Relaxed structures: Pmc21 AlInN2(010) [wurtzite (10-10)] on P4/nmm BiOF(001)

5 cells of AlInN2(010) on 6 of BiOF(001), with [001] along [110]; the film is strained by −1.8% and −3.8% in the plane and +2.2% along its normal. The learned potential PET-MAD placed the film on the substrate, for up to three pairs of terminations. DFT then relaxed up to 6 Å on each side of the interface, with the rest of the substrate held and the rest of the film rigid, and the same atoms of each slab alone.

The interface (40 Al, 36 Bi, 36 F, 40 In, 80 N and 36 O atoms), relaxed in r2SCAN+rVV10:
268
Lattice="3.7289 3.7289 0 -11.1867 11.1867 0 0 0 53.76" pbc="T T F"
F -1.728 3.902 6.819
F 2.001 3.902 6.819
F -5.457 7.631 6.819
F -1.728 7.631 6.819
F -9.186 11.36 6.819
F -5.457 11.36 6.819
Bi -0.102 1.746 7.643
Bi -3.831 5.475 7.643
Bi -0.102 5.475 7.643
Bi -7.56 9.204 7.643
Bi -3.831 9.204 7.643
Bi -7.56 12.933 7.643
O 1.844 1.847 8.951
O -0.016 3.707 8.95
O -1.885 5.576 8.951
O 1.844 5.576 8.951
O -3.744 7.436 8.95
O -0.016 7.436 8.95
O -5.613 9.305 8.951
O -1.885 9.305 8.951
O -7.473 11.164 8.95
O -3.744 11.164 8.95
O -5.614 13.034 8.951
O -7.473 14.893 8.95
Bi -1.91 3.669 10.239
Bi 1.819 3.669 10.239
Bi -5.639 7.398 10.239
Bi -1.91 7.398 10.239
Bi -9.367 11.127 10.239
Bi -5.639 11.127 10.239
F 0.049 1.938 11.113
F -3.68 5.666 11.113
F 0.049 5.666 11.113
F -7.409 9.395 11.113
F -3.68 9.395 11.113
F -7.409 13.124 11.113
F -1.864 3.729 12.993
F 1.864 3.729 12.993
F -5.593 7.458 12.993
F -1.864 7.458 12.993
F -9.322 11.187 12.993
F -5.593 11.187 12.993
Bi 0 1.864 13.842
Bi -3.729 5.593 13.842
Bi 0 5.593 13.842
Bi -7.458 9.322 13.842
Bi -3.729 9.322 13.842
Bi -7.458 13.051 13.842
O 0 0 15.14
O -1.864 1.864 15.14
O 1.864 1.864 15.14
O -3.729 3.729 15.14
O 0 3.729 15.14
O -5.593 5.593 15.14
O -1.864 5.593 15.14
O -7.458 7.458 15.14
O -3.729 7.458 15.14
O -9.322 9.322 15.14
O -5.593 9.322 15.14
O -7.458 11.187 15.14
Bi -1.864 3.729 16.437
Bi 1.864 3.729 16.437
Bi -5.593 7.458 16.437
Bi -1.864 7.458 16.437
Bi -9.322 11.187 16.437
Bi -5.593 11.187 16.437
F 0 1.864 17.287
F -3.729 5.593 17.287
F 0 5.593 17.287
F -7.458 9.322 17.287
F -3.729 9.322 17.287
F -7.458 13.051 17.287
F 1.979 3.839 19.142
F -1.996 3.708 19.16
F -5.729 7.325 19.19
F -1.772 7.533 19.207
F -9.356 11.066 19.154
F -5.512 11.272 19.206
Bi -0.011 1.851 19.982
Bi 0.022 5.665 20.026
Bi -7.389 13.076 20.024
Bi -3.772 5.558 20.056
Bi -7.489 9.279 20.053
Bi -3.715 9.34 20.074
O 0.032 0.035 21.288
O -1.829 1.897 21.288
O 0.009 3.751 21.264
O -1.864 5.594 21.307
O -7.457 11.188 21.303
O -9.3 13.061 21.264
O -3.717 3.753 21.396
O -3.762 7.433 21.364
O -9.297 9.333 21.389
O -5.618 9.289 21.361
O -1.894 9.298 21.373
O -3.754 11.161 21.372
Bi 1.861 3.726 22.566
Bi -1.791 3.754 22.62
Bi -1.938 7.421 22.645
Bi -5.632 11.116 22.643
Bi -9.295 11.257 22.618
Bi -5.601 7.451 22.718
F 0.511 5.877 23.543
F -7.173 13.56 23.538
F -3.406 9.653 23.579
F -0.394 1.467 23.661
F -4.343 5.302 23.748
F -7.757 8.72 23.746
N 1.083 2.964 25.507
N -1.284 5.097 25.506
N -3.416 7.401 25.492
N -5.666 9.652 25.493
N -7.972 11.783 25.508
In 2.542 4.424 25.679
In 0.187 6.539 25.715
In -1.966 8.872 25.655
In -4.195 11.103 25.655
In -6.529 13.255 25.716
Al -0.413 3.704 26.398
Al -2.689 5.923 26.399
Al -4.857 8.211 26.387
Al -7.144 10.38 26.4
Al -9.365 12.654 26.399
N -1.729 2.417 26.687
N -3.971 4.608 26.694
N -6.163 6.904 26.664
N -8.46 9.098 26.694
N -10.652 11.338 26.687
N 0.142 4.267 28.147
N -2.103 6.491 28.145
N -4.317 8.75 28.143
N -6.576 10.964 28.146
N -8.801 13.21 28.147
Al 1.451 5.569 28.392
Al -0.799 7.799 28.393
Al -3.013 10.055 28.374
Al -5.269 12.27 28.393
Al -7.499 14.519 28.392
N -0.798 1.084 29.281
In 0.73 2.611 29.325
N -3.044 3.313 29.285
In -1.518 4.841 29.326
N -5.275 5.56 29.279
In -3.748 7.088 29.325
N -7.508 7.793 29.278
In -5.979 9.319 29.325
N -9.755 10.024 29.285
In -8.227 11.549 29.326
N 1.059 2.935 31.444
In 2.579 4.463 31.367
N -1.179 5.172 31.444
In 0.341 6.7 31.367
N -3.416 7.41 31.444
In -1.896 8.937 31.367
N -5.653 9.647 31.444
In -4.133 11.175 31.367
N -7.891 11.884 31.444
In -6.371 13.412 31.367
Al -0.414 3.702 32.365
Al -2.651 5.94 32.365
Al -4.888 8.177 32.365
Al -7.126 10.414 32.365
Al -9.363 12.652 32.365
N -1.73 2.396 32.536
N -3.967 4.633 32.536
N -6.204 6.87 32.536
N -8.442 9.108 32.536
N -10.679 11.345 32.536
N 0.137 4.258 34.06
N -2.1 6.496 34.06
N -4.338 8.733 34.06
N -6.575 10.97 34.06
N -8.812 13.208 34.06
Al 1.451 5.566 34.231
Al -0.786 7.803 34.231
Al -3.024 10.041 34.231
Al -5.261 12.278 34.231
Al -7.498 14.515 34.231
N -0.806 1.069 35.152
In 0.716 2.595 35.23
N -3.043 3.307 35.152
In -1.521 4.833 35.23
N -5.28 5.544 35.152
In -3.758 7.07 35.23
N -7.518 7.782 35.152
In -5.996 9.307 35.23
N -9.755 10.019 35.152
In -8.233 11.545 35.23
N 1.059 2.935 37.331
In 2.579 4.463 37.254
N -1.179 5.172 37.331
In 0.341 6.7 37.254
N -3.416 7.41 37.331
In -1.896 8.937 37.254
N -5.653 9.647 37.331
In -4.133 11.175 37.254
N -7.891 11.884 37.331
In -6.371 13.412 37.254
Al -0.414 3.702 38.252
Al -2.651 5.94 38.252
Al -4.888 8.177 38.252
Al -7.126 10.414 38.252
Al -9.363 12.652 38.252
N -1.73 2.396 38.423
N -3.967 4.633 38.423
N -6.204 6.87 38.423
N -8.442 9.108 38.423
N -10.679 11.345 38.423
N 0.137 4.258 39.947
N -2.1 6.496 39.947
N -4.338 8.733 39.947
N -6.575 10.97 39.947
N -8.812 13.208 39.947
Al 1.451 5.566 40.118
Al -0.786 7.803 40.118
Al -3.024 10.041 40.118
Al -5.261 12.278 40.118
Al -7.498 14.515 40.118
N -0.806 1.069 41.039
N -3.043 3.307 41.039
N -5.28 5.544 41.039
N -7.518 7.782 41.039
N -9.755 10.019 41.039
In 0.716 2.595 41.117
In -1.521 4.833 41.117
In -3.758 7.07 41.117
In -5.996 9.307 41.117
In -8.233 11.545 41.117
In 2.59 4.467 43.143
In 0.353 6.704 43.143
In -1.885 8.942 43.143
In -4.122 11.179 43.143
In -6.359 13.416 43.143
N 1.065 2.942 43.203
N -1.172 5.179 43.203
N -3.409 7.417 43.203
N -5.647 9.654 43.203
N -7.884 11.891 43.203
Al -0.418 3.695 44.086
Al -2.656 5.932 44.086
Al -4.893 8.169 44.086
Al -7.13 10.407 44.086
Al -9.368 12.644 44.086
N -1.726 2.389 44.313
N -3.963 4.626 44.313
N -6.201 6.864 44.313
N -8.438 9.101 44.313
N -10.675 11.338 44.313
N 0.147 4.255 45.809
N -2.091 6.492 45.809
N -4.328 8.729 45.809
N -6.565 10.967 45.809
N -8.803 13.204 45.809
Al 1.453 5.565 46.072
Al -0.784 7.803 46.072
Al -3.022 10.04 46.072
Al -5.259 12.277 46.072
Al -7.496 14.514 46.072
In 0.604 2.472 46.797
In -1.634 4.709 46.797
In -3.871 6.947 46.797
In -6.108 9.184 46.797
In -8.346 11.421 46.797
N -0.836 1.04 46.938
N -3.073 3.277 46.938
N -5.31 5.515 46.938
N -7.548 7.752 46.938
N -9.785 9.989 46.938

The strained slab of Pmc21 AlInN2(010) [wurtzite (10-10)] alone (40 Al, 40 In and 80 N atoms), relaxed in r2SCAN+rVV10:
160
Lattice="3.7289 3.7289 0 -11.1867 11.1867 0 0 0 34.56" pbc="T T F"
N 1.02 2.904 6.583
N -1.218 5.141 6.583
N -3.455 7.378 6.583
N -5.692 9.616 6.583
N -7.93 11.853 6.583
In 2.459 4.343 6.707
In 0.222 6.58 6.707
In -2.016 8.817 6.707
In -4.253 11.055 6.707
In -6.49 13.292 6.707
Al -0.421 3.7 7.438
Al -2.659 5.937 7.438
Al -4.896 8.175 7.438
Al -7.133 10.412 7.438
Al -9.371 12.649 7.438
N -1.729 2.392 7.704
N -3.966 4.629 7.704
N -6.204 6.867 7.704
N -8.441 9.104 7.704
N -10.678 11.341 7.704
N 0.131 4.252 9.2
N -2.107 6.49 9.2
N -4.344 8.727 9.2
N -6.581 10.964 9.2
N -8.819 13.202 9.2
Al 1.435 5.557 9.423
Al -0.802 7.795 9.423
Al -3.04 10.032 9.423
Al -5.277 12.269 9.423
Al -7.514 14.507 9.423
N -0.811 1.074 10.313
N -3.049 3.311 10.313
N -5.286 5.548 10.313
N -7.523 7.786 10.313
N -9.76 10.023 10.313
In 0.716 2.6 10.368
In -1.522 4.837 10.368
In -3.759 7.074 10.368
In -5.996 9.312 10.368
In -8.234 11.549 10.368
In 2.569 4.459 12.405
In 0.331 6.696 12.405
In -1.906 8.933 12.405
In -4.143 11.171 12.405
In -6.381 13.408 12.405
N 1.049 2.931 12.482
N -1.189 5.168 12.482
N -3.426 7.405 12.482
N -5.663 9.643 12.482
N -7.901 11.88 12.482
Al -0.424 3.698 13.403
Al -2.661 5.936 13.403
Al -4.898 8.173 13.403
Al -7.136 10.41 13.403
Al -9.373 12.648 13.403
N -1.74 2.392 13.574
N -3.977 4.629 13.574
N -6.214 6.866 13.574
N -8.452 9.104 13.574
N -10.689 11.341 13.574
N 0.127 4.254 15.098
N -2.11 6.492 15.098
N -4.348 8.729 15.098
N -6.585 10.966 15.098
N -8.822 13.204 15.098
Al 1.441 5.562 15.269
Al -0.796 7.799 15.269
Al -3.034 10.037 15.269
Al -5.271 12.274 15.269
Al -7.508 14.511 15.269
N -0.816 1.065 16.19
N -3.053 3.303 16.19
N -5.29 5.54 16.19
N -7.528 7.777 16.19
N -9.765 10.015 16.19
In 0.706 2.591 16.268
In -1.531 4.829 16.268
In -3.768 7.066 16.268
In -6.006 9.303 16.268
In -8.243 11.54 16.268
In 2.569 4.459 18.292
In 0.331 6.696 18.292
In -1.906 8.933 18.292
In -4.143 11.171 18.292
In -6.381 13.408 18.292
N 1.049 2.931 18.369
N -1.189 5.168 18.369
N -3.426 7.405 18.369
N -5.663 9.643 18.369
N -7.901 11.88 18.369
Al -0.424 3.698 19.291
Al -2.661 5.936 19.291
Al -4.898 8.173 19.291
Al -7.136 10.41 19.291
Al -9.373 12.648 19.291
N -1.74 2.392 19.461
N -3.977 4.629 19.461
N -6.214 6.866 19.461
N -8.452 9.104 19.461
N -10.689 11.341 19.461
N 0.127 4.254 20.985
N -2.11 6.492 20.985
N -4.348 8.729 20.985
N -6.585 10.966 20.985
N -8.822 13.204 20.985
Al 1.441 5.562 21.156
Al -0.796 7.799 21.156
Al -3.034 10.037 21.156
Al -5.271 12.274 21.156
Al -7.508 14.511 21.156
N -0.816 1.065 22.077
N -3.053 3.303 22.077
N -5.29 5.54 22.077
N -7.528 7.777 22.077
N -9.765 10.015 22.077
In 0.706 2.591 22.155
In -1.531 4.829 22.155
In -3.768 7.066 22.155
In -6.006 9.303 22.155
In -8.243 11.54 22.155
N 1.055 2.938 24.241
In 2.58 4.463 24.181
N -1.182 5.175 24.241
In 0.343 6.7 24.181
N -3.419 7.413 24.241
In -1.895 8.938 24.181
N -5.657 9.65 24.241
In -4.132 11.175 24.181
N -7.894 11.887 24.241
In -6.369 13.412 24.181
Al -0.429 3.691 25.124
Al -2.666 5.928 25.124
Al -4.903 8.165 25.124
Al -7.141 10.403 25.124
Al -9.378 12.64 25.124
N -1.736 2.385 25.351
N -3.973 4.622 25.351
N -6.211 6.859 25.351
N -8.448 9.097 25.351
N -10.685 11.334 25.351
N 0.137 4.251 26.847
N -2.101 6.488 26.847
N -4.338 8.725 26.847
N -6.575 10.963 26.847
N -8.813 13.2 26.847
Al 1.443 5.561 27.11
Al -0.794 7.798 27.11
Al -3.032 10.036 27.11
Al -5.269 12.273 27.11
Al -7.506 14.51 27.11
In 0.594 2.468 27.836
In -1.644 4.705 27.836
In -3.881 6.943 27.836
In -6.118 9.18 27.836
In -8.356 11.417 27.836
N -0.846 1.036 27.976
N -3.083 3.273 27.976
N -5.32 5.511 27.976
N -7.558 7.748 27.976
N -9.795 9.985 27.976
